Relaxed structures: Pnma SrSnO3(001) on Fd-3m Ge(110)

1 cell of SrSnO3(001) on 2 of Ge(110), with [100] along [001]; the film is strained by −1.0% and −1.1% in the plane and +0.9% along its normal. The learned potential PET-MAD placed the film on the substrate, for up to three pairs of terminations. DFT then relaxed up to 6 Å on each side of the interface, with the rest of the substrate held and the rest of the film rigid, and the same atoms of each slab alone.

The interface (44 Ge, 4 H, 42 O, 14 Sn and 14 Sr atoms), relaxed in r2SCAN+rVV10:
118
Lattice="0 5.658 0 -8.0016 0 0 0 0 56" pbc="T T F"
H -7.991 1.942 6.812
H -3.99 1.942 6.812
H -6 5.136 6.809
H -1.999 5.136 6.809
Ge -7.998 2.852 8.054
Ge -3.997 2.852 8.054
Ge -5.997 4.229 8.054
Ge -1.997 4.229 8.054
Ge -5.998 0.001 10.026
Ge -1.997 0.001 10.026
Ge -7.998 1.418 10.025
Ge -3.997 1.418 10.025
Ge -8 2.829 12.028
Ge -3.999 2.829 12.028
Ge -5.999 4.246 12.028
Ge -1.998 4.246 12.028
Ge -6.001 0 14.029
Ge -2 0 14.029
Ge -4.001 1.415 14.029
Ge 0 1.415 14.029
Ge -4.001 2.829 16.029
Ge 0 2.829 16.029
Ge -6.001 4.244 16.029
Ge -2 4.244 16.029
Ge -6.001 0 18.029
Ge -2 0 18.029
Ge -4.001 1.415 18.029
Ge 0 1.415 18.029
Ge -4.001 2.829 20.03
Ge 0 2.829 20.03
Ge -6.001 4.244 20.03
Ge -2 4.244 20.03
Ge -6.001 0 22.03
Ge -2 0 22.03
Ge -4.001 1.415 22.03
Ge 0 1.415 22.03
Ge -3.981 2.828 24.046
Ge -0.005 2.829 24.019
Ge -6 4.213 23.997
Ge -1.987 4.263 24.058
Ge -4.032 1.332 26
Ge -7.949 1.431 26.017
Ge -6.014 5.596 25.986
Ge -1.961 0.041 26.075
Ge -4.129 2.899 27.854
Ge -2.029 4.116 27.95
Ge -7.804 2.908 27.98
Ge -5.934 4.549 28.179
O -7.725 1.923 29.504
O -3.916 2.308 29.649
O -2.515 4.9 29.593
Sr -5.844 1.186 30.82
Sr -1.755 1.287 30.763
Sn -3.845 4.018 30.84
Sn -7.791 4.078 30.824
O -5.764 3.95 31.329
O -3.502 5.622 32.088
O -0.001 0.049 32.184
O -3.257 2.811 32.363
O -0.066 2.87 32.497
O -5.717 1.4 33.315
Sn -7.755 1.3 33.744
Sn -3.733 1.28 33.711
Sr -1.729 4.248 33.748
Sr -5.784 3.994 33.801
O -1.764 1.179 34.168
O -7.445 5.38 35.027
O -4.048 5.361 34.995
O -4.032 2.537 35.35
O -7.454 2.534 35.354
O -1.742 4.055 36.213
Sr -5.741 1.162 36.595
Sr -1.743 1.434 36.636
Sn -7.744 4.128 36.615
Sn -3.742 4.127 36.616
O -5.743 4.196 37.016
O -3.454 0.058 37.88
O -0.033 0.063 37.877
O -3.456 2.886 38.233
O -0.028 2.891 38.237
O -5.743 1.359 39.097
Sn -7.743 1.298 39.5
Sn -3.743 1.298 39.499
Sr -5.739 3.992 39.519
Sr -1.743 4.262 39.479
O -1.741 1.232 39.9
O -7.455 5.361 40.76
O -4.027 5.364 40.763
O -7.454 2.534 41.121
O -4.032 2.537 41.117
O -1.742 4.055 41.98
Sr -5.741 1.162 42.362
Sr -1.743 1.434 42.403
Sn -7.744 4.128 42.382
Sn -3.742 4.127 42.383
O -5.743 4.196 42.783
O -3.454 0.058 43.647
O -0.033 0.063 43.644
O -3.456 2.886 44
O -0.028 2.891 44.004
O -5.743 1.398 44.866
Sr -5.742 3.943 45.212
Sr -1.743 4.241 45.247
Sn -7.741 1.296 45.281
Sn -3.744 1.296 45.281
O -1.742 1.195 45.698
O -7.49 5.234 46.34
O -3.999 5.237 46.343
O -7.498 2.474 46.989
O -3.986 2.476 46.986
O -1.74 3.829 47.975
Sn -7.683 4.227 48.068
Sn -3.797 4.228 48.068
Sr -1.738 1.296 48.223
Sr -5.739 1.274 48.474
O -5.74 3.798 48.641
O -7.816 0.176 49.162
O -3.663 0.177 49.163

The strained slab of Pnma SrSnO3(001) alone (42 O, 14 Sn and 14 Sr atoms), relaxed in r2SCAN+rVV10:
70
Lattice="0 5.658 0 -8.0016 0 0 0 0 33.6" pbc="T T F"
O -7.642 2.416 7.137
O -3.808 2.416 7.136
O -1.724 4.404 7.675
Sr -1.724 1.308 7.786
Sr -5.725 1.281 8.067
Sn -7.781 4.011 8.237
Sn -3.67 4.011 8.236
O -5.725 4.396 8.339
O -7.976 0.11 9.305
O -3.475 0.109 9.305
O -7.971 3.008 9.962
O -3.478 3.007 9.96
O -5.725 1.383 10.597
Sn -7.728 1.287 11.012
Sn -3.723 1.287 11.011
Sr -5.725 3.999 11.055
Sr -1.725 4.297 11.084
O -1.725 1.183 11.431
O -7.439 5.357 12.291
O -4.013 5.36 12.293
O -7.437 2.51 12.658
O -4.015 2.513 12.654
O -1.725 4.031 13.518
Sr -5.724 1.138 13.9
Sr -1.726 1.41 13.94
Sn -7.727 4.104 13.92
Sn -3.725 4.103 13.92
O -5.726 4.172 14.32
O -3.437 0.034 15.185
O -0.016 0.039 15.181
O -3.439 2.862 15.538
O -0.011 2.867 15.541
O -5.726 1.335 16.402
Sn -7.726 1.274 16.804
Sn -3.726 1.274 16.804
Sr -5.722 3.968 16.824
Sr -1.726 4.238 16.783
O -1.725 1.208 17.204
O -7.438 5.337 18.064
O -4.01 5.34 18.067
O -7.437 2.51 18.425
O -4.015 2.513 18.421
O -1.725 4.031 19.285
Sr -5.724 1.138 19.667
Sr -1.726 1.41 19.707
Sn -7.727 4.104 19.687
Sn -3.725 4.103 19.687
O -5.726 4.172 20.087
O -0.016 0.039 20.948
O -3.437 0.034 20.952
O -3.439 2.862 21.305
O -0.011 2.867 21.308
O -5.726 1.374 22.17
Sr -5.726 3.919 22.517
Sn -7.724 1.272 22.586
Sn -3.727 1.272 22.586
Sr -1.726 4.217 22.551
O -1.725 1.171 23.002
O -7.473 5.21 23.644
O -3.982 5.213 23.648
O -7.481 2.45 24.294
O -3.969 2.452 24.291
O -1.723 3.805 25.279
Sn -7.666 4.203 25.372
Sn -3.78 4.204 25.373
Sr -1.722 1.272 25.527
Sr -5.723 1.25 25.779
O -5.724 3.774 25.946
O -7.799 0.152 26.467
O -3.646 0.153 26.467

The interface (44 Ge, 4 H, 42 O, 14 Sn and 14 Sr atoms), relaxed in r2SCAN+rVV10:
118
Lattice="0 5.658 0 -8.0016 0 0 0 0 56" pbc="T T F"
H -7.991 1.942 6.812
H -3.99 1.942 6.812
H -6 5.136 6.808
H -1.999 5.136 6.808
Ge -7.998 2.852 8.054
Ge -3.997 2.852 8.054
Ge -5.997 4.229 8.054
Ge -1.997 4.229 8.054
Ge -5.998 0.001 10.025
Ge -1.997 0.001 10.025
Ge -7.998 1.418 10.025
Ge -3.997 1.418 10.025
Ge -8 2.829 12.028
Ge -3.999 2.829 12.028
Ge -5.999 4.246 12.027
Ge -1.998 4.246 12.027
Ge -6.001 0 14.028
Ge -2 0 14.028
Ge -4.001 1.415 14.028
Ge 0 1.415 14.028
Ge -4.001 2.829 16.029
Ge 0 2.829 16.029
Ge -6.001 4.244 16.029
Ge -2 4.244 16.029
Ge -6.001 0 18.029
Ge -2 0 18.029
Ge -4.001 1.415 18.029
Ge 0 1.415 18.029
Ge -4.001 2.829 20.029
Ge 0 2.829 20.029
Ge -6.001 4.244 20.029
Ge -2 4.244 20.029
Ge -6.001 0 22.03
Ge -2 0 22.03
Ge -4.001 1.415 22.03
Ge 0 1.415 22.03
Ge -0.005 2.842 24.017
Ge -5.999 4.237 24.034
Ge -2.019 4.228 24.006
Ge -4.013 2.812 24.056
Ge -2.017 0.019 25.964
Ge -0.008 1.371 25.968
Ge -6.01 5.65 26.032
Ge -4.028 1.401 26.076
Ge -7.876 2.847 27.883
Ge -2.106 4.185 27.864
Ge -4.053 2.778 28.113
Ge -6.019 4.358 28.1
O -2.667 5.205 29.317
O -7.287 1.931 29.432
Sn -7.11 3.622 30.706
Sn -3.127 3.658 30.686
Sr -5.195 0.778 30.771
Sr -1.181 0.879 30.785
O -1.119 3.407 30.764
O -5.114 3.832 31.139
O -7.376 5.288 31.887
O -2.835 5.075 32.113
O -3.062 2.202 32.176
O -7.159 2.399 32.357
O -5.132 0.698 33.251
Sr -1.127 3.644 33.494
Sn -3.143 0.734 33.611
Sn -7.118 0.766 33.599
Sr -5.106 3.483 33.615
O -1.125 0.836 33.903
O -6.909 4.803 34.827
O -3.378 4.835 34.899
O -6.837 1.987 35.206
O -3.415 1.99 35.202
O -1.125 3.509 36.066
Sr -5.124 0.616 36.447
Sr -1.126 0.887 36.488
Sn -7.127 3.581 36.468
Sn -3.125 3.58 36.468
O -5.126 3.649 36.868
O -7.418 5.174 37.729
O -2.837 5.17 37.733
O -7.413 2.345 38.089
O -2.839 2.34 38.085
O -5.126 0.813 38.95
Sr -1.126 3.715 39.331
Sn -7.126 0.752 39.352
Sn -3.126 0.751 39.351
Sr -5.122 3.446 39.371
O -1.125 0.685 39.752
O -6.838 4.814 40.612
O -3.41 4.817 40.615
O -6.837 1.987 40.973
O -3.415 1.99 40.969
O -1.125 3.509 41.833
Sr -5.124 0.616 42.215
Sn -7.127 3.581 42.235
Sn -3.125 3.58 42.235
Sr -1.126 0.887 42.255
O -5.126 3.649 42.635
O -7.418 5.174 43.496
O -2.837 5.17 43.5
O -7.413 2.345 43.856
O -2.839 2.34 43.853
O -5.137 0.705 44.69
Sn -3.135 0.74 45.124
Sn -7.117 0.773 45.136
Sr -5.089 3.523 45.087
Sr -1.119 3.705 45.105
O -1.126 0.758 45.541
O -6.93 4.713 46.182
O -3.629 2.114 46.468
O -3.297 4.944 46.654
O -6.847 1.948 46.929
O -1.119 3.475 47.717
Sn -7.061 3.743 47.93
Sn -3.152 3.304 47.974
Sr -1.106 0.738 48.058
Sr -5.063 0.671 48.288
O -5.073 3.723 48.445
O -7.251 5.311 49.071
O -3.003 1.748 49.168

The strained slab of Pnma SrSnO3(001) alone (42 O, 14 Sn and 14 Sr atoms), relaxed in r2SCAN+rVV10:
70
Lattice="0 5.658 0 -8.0016 0 0 0 0 33.6" pbc="T T F"
O -3.27 5.375 7.013
O -7.051 1.805 7.073
O -1.205 3.424 7.725
Sr -1.214 0.786 7.873
Sr -5.179 0.734 8.088
Sn -7.219 3.38 8.198
Sn -3.134 3.802 8.169
O -5.166 3.623 8.402
O -7.43 5.168 9.223
O -2.994 2.124 9.446
O -2.742 4.922 9.748
O -7.347 2.405 9.941
O -5.165 0.714 10.616
Sn -7.171 0.702 11.002
Sn -3.162 0.721 11.024
Sr -5.154 3.445 11.026
Sr -1.169 3.587 11.055
O -1.159 0.776 11.426
O -6.926 4.764 12.24
O -3.478 4.838 12.369
O -6.874 1.958 12.642
O -3.452 1.961 12.638
O -1.162 3.479 13.502
Sr -5.16 0.586 13.884
Sr -1.163 0.858 13.924
Sn -7.164 3.552 13.904
Sn -3.162 3.551 13.904
O -5.163 3.62 14.304
O -7.455 5.145 15.165
O -2.874 5.14 15.169
O -7.449 2.315 15.525
O -2.876 2.31 15.522
O -5.163 0.783 16.386
Sn -7.163 0.722 16.788
Sn -3.162 0.722 16.788
Sr -5.159 3.416 16.808
Sr -1.163 3.686 16.767
O -1.161 0.656 17.188
O -6.875 4.785 18.048
O -3.447 4.788 18.051
O -6.874 1.958 18.409
O -3.452 1.961 18.405
O -1.162 3.479 19.269
Sr -5.16 0.586 19.651
Sr -1.163 0.858 19.691
Sn -7.164 3.552 19.671
Sn -3.162 3.551 19.671
O -5.163 3.62 20.071
O -7.455 5.145 20.933
O -2.874 5.14 20.936
O -7.449 2.315 21.292
O -2.876 2.31 21.289
O -5.174 0.675 22.126
Sr -5.126 3.493 22.523
Sr -1.155 3.675 22.541
Sn -7.154 0.744 22.572
Sn -3.172 0.711 22.56
O -1.163 0.728 22.977
O -6.967 4.684 23.618
O -3.665 2.084 23.904
O -3.334 4.914 24.09
O -6.884 1.919 24.366
O -1.156 3.445 25.154
Sn -3.188 3.274 25.41
Sn -7.098 3.713 25.366
Sr -1.143 0.709 25.494
Sr -5.1 0.641 25.725
O -5.11 3.693 25.881
O -7.287 5.281 26.508
O -3.04 1.718 26.604
